Relaxed structures from a DFT study of the etch step (*Ge)(*Si)SiF2 + H(g) → (*Si)SiHF2 + *Ge• (H• breaking the Si-Ge back bond, from the Si side; once the site has reacted with 1 F2) on Si0.5Ge0.5(100)-(2×1), with one F on each dimer atom

They can include metastable forms and reference structures, such as a clean host or a free molecule. Learned potentials proposed many of the starting structures, and made any amorphous part.

A slab (F10Ge28H17Si28, net moment 1 μB), relaxed in r2SCAN+rVV10 with the first 32 atoms held:
83
Lattice="11.0667 0 0 0 11.0667 0 0 0 25" pbc="T T F"
H 3.598 0.842 6.015
H 9.121 0.841 6.005
H 4.704 1.916 6.021
H 10.257 1.954 6.036
H 0.807 3.582 6.037
H 6.372 3.599 6.016
H 1.93 4.685 6.029
H 7.483 4.721 6.046
H 9.133 6.326 6.044
H 3.584 6.371 6
H 4.724 7.489 6.036
H 10.237 7.505 6.044
H 0.831 9.102 6.049
H 6.342 9.119 6.042
H 1.928 10.234 6.016
H 7.467 10.225 6.018
Ge 2.767 0 6.959
Ge 8.3 0 6.959
Si 0 2.767 6.959
Ge 5.533 2.767 6.959
Ge 2.767 5.533 6.959
Si 8.3 5.533 6.959
Si 0 8.3 6.959
Si 5.533 8.3 6.959
Si 1.383 1.383 8.343
Ge 6.917 1.383 8.343
Si 4.15 4.15 8.343
Ge 9.683 4.15 8.343
Si 1.383 6.917 8.343
Si 6.917 6.917 8.343
Ge 4.15 9.683 8.343
Ge 9.683 9.683 8.343
Si 2.741 2.793 9.673
Si 0.037 5.518 9.695
Ge 5.53 5.545 9.73
Ge 2.747 8.286 9.738
Si 8.261 8.288 9.689
Si 5.547 11.057 9.709
Ge 0.001 0.048 9.772
Ge 8.334 2.737 9.781
Ge 4.151 1.389 11.032
Ge 9.648 6.877 11.018
Si 1.366 4.121 11.081
Si 6.94 4.16 11.056
Si 1.393 9.684 11.082
Ge 6.909 9.679 11.13
Si 9.709 1.404 11.231
Ge 4.151 6.945 11.22
Si 2.716 0.04 12.356
Ge 5.565 2.821 12.423
Si 8.265 5.496 12.409
Ge 11.033 8.308 12.394
Si 0.055 2.784 12.538
Ge 2.693 5.491 12.548
Si 5.549 8.349 12.605
Ge 8.329 11.04 12.607
Si 1.413 1.3 13.825
Si 6.971 6.888 13.786
Ge 6.811 1.379 13.934
Ge 4.152 4.122 13.914
Ge 9.728 4.266 13.863
Ge 1.315 6.964 13.919
Si 9.774 9.643 13.923
Si 4.506 9.412 14.481
Ge 3.239 2.189 15.086
Si 5.628 5.514 15.136
Ge 8.801 7.786 15.079
Ge 2.252 8.869 15.106
Si 0.511 10.604 15.082
Si 5.018 0.51 15.233
F 9.746 1.362 15.221
Ge 8.493 2.626 15.176
Si 10.57 6.072 15.171
H 5.253 8.703 15.578
F 6.623 4.55 15.936
F 4.796 6.325 16.211
F 0.299 10.892 16.631
F 2.74 2.615 16.7
F 10.909 5.638 16.662
F 8.242 8.192 16.679
F 5.44 0.397 16.767
F 2.373 8.408 16.789
F 8.352 2.85 16.871

A slab (F10Ge28H17Si28), relaxed in r2SCAN+rVV10 with the first 32 atoms held:
83
Lattice="11.0667 0 0 0 11.0667 0 0 0 25" pbc="T T F"
H 3.598 0.842 6.015
H 9.121 0.841 6.005
H 4.704 1.916 6.021
H 10.257 1.954 6.036
H 0.807 3.582 6.037
H 6.372 3.599 6.016
H 1.93 4.685 6.029
H 7.483 4.721 6.046
H 9.133 6.326 6.044
H 3.584 6.371 6
H 4.724 7.489 6.036
H 10.237 7.505 6.044
H 0.831 9.102 6.049
H 6.342 9.119 6.042
H 1.928 10.234 6.016
H 7.467 10.225 6.018
Ge 2.767 0 6.959
Ge 8.3 0 6.959
Si 0 2.767 6.959
Ge 5.533 2.767 6.959
Ge 2.767 5.533 6.959
Si 8.3 5.533 6.959
Si 0 8.3 6.959
Si 5.533 8.3 6.959
Si 1.383 1.383 8.343
Ge 6.917 1.383 8.343
Si 4.15 4.15 8.343
Ge 9.683 4.15 8.343
Si 1.383 6.917 8.343
Si 6.917 6.917 8.343
Ge 4.15 9.683 8.343
Ge 9.683 9.683 8.343
Si 2.736 2.805 9.668
Si 0.025 5.527 9.723
Ge 5.533 5.534 9.729
Ge 2.752 8.282 9.743
Si 8.27 8.281 9.687
Si 5.547 11.054 9.705
Ge 0.003 0.043 9.766
Ge 8.334 2.747 9.784
Ge 4.117 1.381 10.993
Si 1.388 4.141 11.096
Si 6.915 4.138 11.071
Ge 9.613 6.877 11.07
Si 1.392 9.693 11.072
Ge 6.921 9.665 11.11
Si 9.721 1.411 11.214
Ge 4.154 6.92 11.217
Si 2.76 0.004 12.379
Ge 5.52 2.789 12.415
Ge 11.059 8.314 12.411
Si 0.069 2.791 12.533
Si 8.193 5.489 12.471
Ge 2.765 5.452 12.616
Si 5.556 8.339 12.583
Ge 8.343 11.039 12.576
Si 1.45 1.339 13.824
Si 4.118 9.772 13.813
Ge 6.803 1.335 13.887
Ge 9.719 4.252 13.851
Ge 1.344 6.947 13.939
Si 6.906 6.901 13.891
Si 9.812 9.7 13.912
Ge 4.316 4.166 14.004
Ge 8.861 7.821 15.033
Si 5 0.419 15.142
Ge 3.316 2.214 15.112
Ge 8.383 2.681 15.125
Ge 2.263 8.908 15.057
Si 0.534 10.65 15.109
Si 10.576 6.062 15.155
F 9.57 1.499 15.66
F 4.125 6.489 15.686
Si 5.682 6.765 15.917
H 5.75 8.12 16.491
F 7.783 3.334 16.603
F 5.41 11.027 16.612
F 2.757 2.538 16.729
F 10.876 5.648 16.66
F 8.351 8.16 16.676
F 2.713 8.638 16.722
F 0.306 10.925 16.655
F 6.226 5.677 16.912

A slab (F10Ge28H17Si28, net moment 1 μB), relaxed in r2SCAN+rVV10 with the first 32 atoms held:
83
Lattice="11.0667 0 0 0 11.0667 0 0 0 25" pbc="T T F"
H 3.598 0.842 6.015
H 9.121 0.841 6.006
H 4.704 1.916 6.021
H 10.257 1.954 6.036
H 0.807 3.582 6.037
H 6.372 3.599 6.017
H 1.93 4.685 6.029
H 7.483 4.721 6.046
H 9.133 6.326 6.044
H 3.584 6.371 6
H 4.724 7.488 6.036
H 10.237 7.505 6.044
H 0.831 9.102 6.049
H 6.342 9.119 6.042
H 1.928 10.234 6.017
H 7.467 10.225 6.018
Ge 2.767 0 6.959
Ge 8.3 0 6.959
Si 0 2.767 6.959
Ge 5.533 2.767 6.959
Ge 2.767 5.533 6.959
Si 8.3 5.533 6.959
Si 0 8.3 6.959
Si 5.533 8.3 6.959
Si 1.383 1.383 8.343
Ge 6.917 1.383 8.343
Si 4.15 4.15 8.343
Ge 9.683 4.15 8.343
Si 1.383 6.917 8.343
Si 6.917 6.917 8.343
Ge 4.15 9.683 8.343
Ge 9.683 9.683 8.343
Si 2.735 2.805 9.668
Si 0.018 5.53 9.718
Ge 5.536 5.533 9.727
Ge 2.756 8.28 9.742
Si 8.267 8.285 9.69
Si 5.545 11.054 9.705
Ge 0.005 0.039 9.763
Ge 8.335 2.745 9.782
Ge 4.116 1.38 10.997
Si 1.38 4.145 11.088
Si 6.928 4.146 11.07
Ge 9.61 6.879 11.072
Si 1.399 9.693 11.071
Ge 6.911 9.664 11.118
Si 9.721 1.408 11.209
Ge 4.173 6.933 11.216
Ge 5.548 2.773 12.399
Ge 11.063 8.315 12.403
Si 2.771 11.059 12.385
Si 0.072 2.781 12.521
Si 8.199 5.49 12.478
Ge 2.745 5.485 12.58
Si 5.563 8.337 12.607
Ge 8.346 11.037 12.572
Si 1.449 1.332 13.814
Ge 9.736 4.238 13.842
Si 4.123 9.774 13.842
Ge 6.818 1.329 13.899
Ge 4.237 4.111 13.927
Si 6.928 6.902 13.915
Ge 1.342 6.956 13.939
Si 9.809 9.691 13.906
Ge 8.869 7.819 15.026
Ge 3.291 2.202 15.105
Ge 8.221 2.86 15.132
Si 10.577 6.058 15.142
Ge 2.261 8.906 15.075
Si 0.52 10.653 15.086
Si 4.999 0.438 15.153
F 4.244 6.263 15.821
F 7.194 3.969 16.02
Si 5.751 6.774 15.972
F 5.583 8.344 16.196
F 9.093 2.005 16.362
F 0.195 11.03 16.596
F 5.386 0.071 16.65
F 2.761 2.573 16.722
F 10.868 5.647 16.651
F 8.374 8.145 16.678
F 2.656 8.574 16.74
H 6.36 6.142 17.142

A slab (F10Ge28H17Si28), relaxed in r2SCAN+rVV10 with the first 32 atoms held:
83
Lattice="11.0667 0 0 0 11.0667 0 0 0 25" pbc="T T F"
H 3.598 0.842 6.015
H 9.121 0.841 6.005
H 4.704 1.916 6.021
H 10.257 1.954 6.036
H 0.807 3.582 6.037
H 6.372 3.599 6.016
H 1.93 4.685 6.029
H 7.483 4.721 6.046
H 9.133 6.326 6.044
H 3.584 6.371 6
H 4.724 7.489 6.036
H 10.237 7.505 6.044
H 0.831 9.102 6.049
H 6.342 9.119 6.042
H 1.928 10.234 6.016
H 7.467 10.225 6.018
Ge 2.767 0 6.959
Ge 8.3 0 6.959
Si 0 2.767 6.959
Ge 5.533 2.767 6.959
Ge 2.767 5.533 6.959
Si 8.3 5.533 6.959
Si 0 8.3 6.959
Si 5.533 8.3 6.959
Si 1.383 1.383 8.343
Ge 6.917 1.383 8.343
Si 4.15 4.15 8.343
Ge 9.683 4.15 8.343
Si 1.383 6.917 8.343
Si 6.917 6.917 8.343
Ge 4.15 9.683 8.343
Ge 9.683 9.683 8.343
Si 2.737 2.804 9.668
Si 0.024 5.53 9.722
Ge 5.533 5.535 9.728
Ge 2.752 8.283 9.742
Si 8.267 8.284 9.689
Si 5.547 11.053 9.708
Ge 0.006 0.04 9.765
Ge 8.335 2.745 9.782
Ge 4.114 1.378 10.997
Si 1.389 4.143 11.091
Si 6.917 4.138 11.067
Ge 9.611 6.881 11.07
Si 1.395 9.694 11.076
Ge 6.915 9.662 11.119
Si 9.721 1.406 11.21
Ge 4.159 6.928 11.215
Ge 5.526 2.786 12.41
Ge 11.056 8.318 12.412
Si 2.767 11.063 12.392
Si 0.074 2.783 12.52
Si 8.197 5.484 12.467
Ge 2.765 5.463 12.606
Si 5.553 8.335 12.602
Ge 8.342 11.039 12.579
Si 1.449 1.341 13.821
Ge 9.733 4.241 13.833
Si 4.122 9.774 13.846
Ge 6.806 1.338 13.891
Si 6.902 6.879 13.897
Ge 1.346 6.952 13.936
Si 9.8 9.694 13.919
Ge 4.311 4.168 13.985
Ge 8.862 7.798 15.036
Ge 3.315 2.224 15.106
Ge 8.3 2.782 15.123
Si 10.583 6.049 15.14
Ge 2.257 8.905 15.075
Si 0.527 10.652 15.107
Si 5.001 0.438 15.159
F 4.135 6.416 15.755
Si 5.688 6.747 15.937
F 9.341 1.742 16.057
F 7.45 3.747 16.299
F 5.665 8.308 16.253
F 10.877 5.627 16.646
F 0.251 10.98 16.635
F 5.397 0.063 16.651
F 2.764 2.561 16.724
F 8.401 8.092 16.699
F 2.649 8.605 16.746
H 6.229 5.97 17.055

A slab (F10Ge28H17Si28, net moment 1 μB), relaxed in r2SCAN+rVV10 with the first 32 atoms held:
83
Lattice="11.0667 0 0 0 11.0667 0 0 0 25" pbc="T T F"
H 3.598 0.842 6.015
H 9.121 0.841 6.005
H 4.704 1.916 6.021
H 10.257 1.954 6.036
H 0.807 3.582 6.037
H 6.372 3.599 6.016
H 1.93 4.685 6.029
H 7.483 4.721 6.046
H 9.133 6.326 6.044
H 3.584 6.371 6
H 4.724 7.489 6.036
H 10.237 7.505 6.044
H 0.831 9.102 6.049
H 6.342 9.119 6.042
H 1.928 10.234 6.016
H 7.467 10.225 6.018
Ge 2.767 0 6.959
Ge 8.3 0 6.959
Si 0 2.767 6.959
Ge 5.533 2.767 6.959
Ge 2.767 5.533 6.959
Si 8.3 5.533 6.959
Si 0 8.3 6.959
Si 5.533 8.3 6.959
Si 1.383 1.383 8.343
Ge 6.917 1.383 8.343
Si 4.15 4.15 8.343
Ge 9.683 4.15 8.343
Si 1.383 6.917 8.343
Si 6.917 6.917 8.343
Ge 4.15 9.683 8.343
Ge 9.683 9.683 8.343
Si 2.736 2.804 9.666
Si 0.02 5.531 9.72
Ge 5.535 5.533 9.725
Ge 2.754 8.282 9.743
Si 8.267 8.285 9.687
Si 5.546 11.054 9.705
Ge 0.006 0.038 9.764
Ge 8.337 2.743 9.781
Ge 4.114 1.377 10.996
Si 1.382 4.141 11.088
Si 6.927 4.145 11.064
Ge 9.611 6.883 11.07
Si 1.396 9.693 11.076
Ge 6.914 9.665 11.116
Si 9.722 1.404 11.212
Ge 4.172 6.933 11.214
Ge 5.549 2.772 12.394
Ge 11.055 8.319 12.41
Si 2.767 11.06 12.39
Si 0.072 2.78 12.52
Si 8.198 5.49 12.469
Ge 2.742 5.487 12.58
Si 5.563 8.34 12.602
Ge 8.345 11.034 12.577
Si 1.441 1.329 13.823
Ge 9.734 4.242 13.832
Si 4.123 9.771 13.841
Ge 6.813 1.332 13.895
Ge 4.226 4.097 13.917
Si 6.929 6.902 13.903
Ge 1.339 6.956 13.939
Si 9.803 9.691 13.924
Ge 8.866 7.809 15.037
Ge 3.29 2.192 15.111
Ge 8.289 2.796 15.123
Si 10.577 6.052 15.141
Ge 2.261 8.903 15.072
Si 0.521 10.647 15.102
Si 5.002 0.432 15.153
F 4.183 6.315 15.716
Si 5.71 6.743 15.931
F 9.307 1.784 16.109
F 7.397 3.785 16.249
F 5.607 8.303 16.235
F 5.396 0.064 16.648
F 10.872 5.63 16.647
F 0.247 10.985 16.629
F 2.77 2.572 16.729
F 8.377 8.106 16.694
F 2.661 8.574 16.737
H 6.259 6.008 17.073

A slab (F10Ge28H17Si28), relaxed in r2SCAN+rVV10 with the first 32 atoms held:
83
Lattice="11.0667 0 0 0 11.0667 0 0 0 25" pbc="T T F"
H 3.598 0.842 6.015
H 9.121 0.841 6.005
H 4.704 1.916 6.021
H 10.257 1.954 6.036
H 0.807 3.582 6.037
H 6.372 3.599 6.016
H 1.93 4.685 6.029
H 7.483 4.721 6.046
H 9.133 6.326 6.044
H 3.584 6.371 6
H 4.724 7.489 6.036
H 10.237 7.505 6.044
H 0.831 9.102 6.049
H 6.342 9.119 6.042
H 1.928 10.234 6.016
H 7.467 10.225 6.018
Ge 2.767 0 6.959
Ge 8.3 0 6.959
Si 0 2.767 6.959
Ge 5.533 2.767 6.959
Ge 2.767 5.533 6.959
Si 8.3 5.533 6.959
Si 0 8.3 6.959
Si 5.533 8.3 6.959
Si 1.383 1.383 8.343
Ge 6.917 1.383 8.343
Si 4.15 4.15 8.343
Ge 9.683 4.15 8.343
Si 1.383 6.917 8.343
Si 6.917 6.917 8.343
Ge 4.15 9.683 8.343
Ge 9.683 9.683 8.343
Si 2.739 2.802 9.67
Si 0.027 5.527 9.723
Ge 5.532 5.535 9.729
Ge 2.75 8.284 9.742
Si 8.269 8.283 9.687
Si 5.546 11.056 9.708
Ge 0.004 0.043 9.767
Ge 8.333 2.745 9.785
Ge 4.117 1.382 11.003
Si 1.387 4.133 11.094
Si 6.915 4.138 11.071
Ge 9.613 6.877 11.065
Si 1.394 9.696 11.075
Ge 6.921 9.668 11.111
Si 9.719 1.407 11.216
Ge 4.157 6.928 11.213
Ge 5.523 2.794 12.426
Ge 11.05 8.32 12.405
Si 2.765 11.065 12.392
Si 0.07 2.784 12.534
Si 8.196 5.489 12.465
Ge 2.763 5.457 12.606
Si 5.559 8.34 12.587
Ge 8.341 11.036 12.585
Si 1.445 1.331 13.829
Ge 9.721 4.248 13.844
Si 4.123 9.768 13.835
Ge 6.801 1.334 13.899
Ge 1.332 6.944 13.921
Si 6.903 6.888 13.888
Si 9.797 9.683 13.922
Ge 4.305 4.168 14.006
Ge 3.312 2.208 15.119
Ge 8.378 2.692 15.127
Ge 8.845 7.801 15.065
Ge 2.257 8.892 15.054
Si 0.526 10.638 15.118
Si 5.002 0.42 15.164
Si 10.574 6.054 15.15
H 4.052 6.483 15.583
F 9.557 1.523 15.702
Si 5.5 6.672 15.787
F 5.64 8.168 16.312
F 5.401 0.02 16.648
F 7.755 3.397 16.573
F 10.901 5.63 16.648
F 2.753 2.544 16.733
F 8.426 8.156 16.718
F 2.682 8.51 16.703
F 0.302 10.919 16.662
F 6.04 5.683 16.884
